Relaxed point defects in CsIrS2O8 (C2/m)

Each is one defect in a periodic cell, named by the atoms that it adds and removes. Nearby atoms may have rearranged, and its site needn't be the most stable one. Unless it was free, the lattice is the bulk crystal's, which may come from another functional.

One interstitial S atom (Cs4Ir4O32S9, charge +2), loosely relaxed in r2SCAN:
49
Lattice="-8.1127 -5.239 0.4886 8.1127 -5.239 -0.4886 6.0055 0 7.9976" pbc="T T T"
Cs 4.168 -5.209 -0.163
Cs -0.222 -7.754 0.07
O 5.028 -2.64 1.12
O 0.928 -5.201 1.37
O -3.068 -3.092 1.599
O -6.682 -5.041 1.674
O 6.075 -6.481 2.092
S 5.685 -7.934 2.321
S 5.767 -2.612 2.344
O 3.05 -1.189 2.33
O 6.678 -3.834 2.374
O 3.134 -9.203 2.506
O 2.614 -6.405 2.547
O 2.607 -3.965 2.53
S 1.726 -5.191 2.562
O -1.466 -6.635 2.807
S -5.774 -5.141 2.773
S 8.457 -6.254 2.922
O -1.176 -3.486 3.081
O 9.624 -5.175 3.18
O 4.974 -7.912 3.62
O 4.991 -2.638 3.613
Ir 6.738 -5.385 3.718
O 0.978 -5.158 3.845
Ir 3.006 -7.795 4.019
Ir 3.025 -2.546 3.975
O 4.73 -5.104 4.163
O 0.959 -7.934 4.328
Ir -1.019 -5.254 4.253
O 0.929 -2.197 4.542
O -3.016 -5.247 4.673
O 7.443 -4.04 5.128
S 8.263 -2.761 5.077
O 6.95 -6.88 5.179
S 8.087 -7.799 5.371
S 4.01 -5.139 5.435
O 3.391 -1.145 5.437
O 3.469 -9.198 5.477
O -0.827 -6.849 5.538
O 3.11 -6.347 5.455
O 3.11 -3.911 5.484
O -0.415 -3.961 5.757
S -3.787 -5.197 5.936
O 9.002 -2.73 6.308
O 8.846 -7.562 6.54
O 4.819 -5.154 6.62
O -3.009 -5.229 7.144
Cs 1.855 -5.365 7.945
Cs 5.985 -2.654 7.905
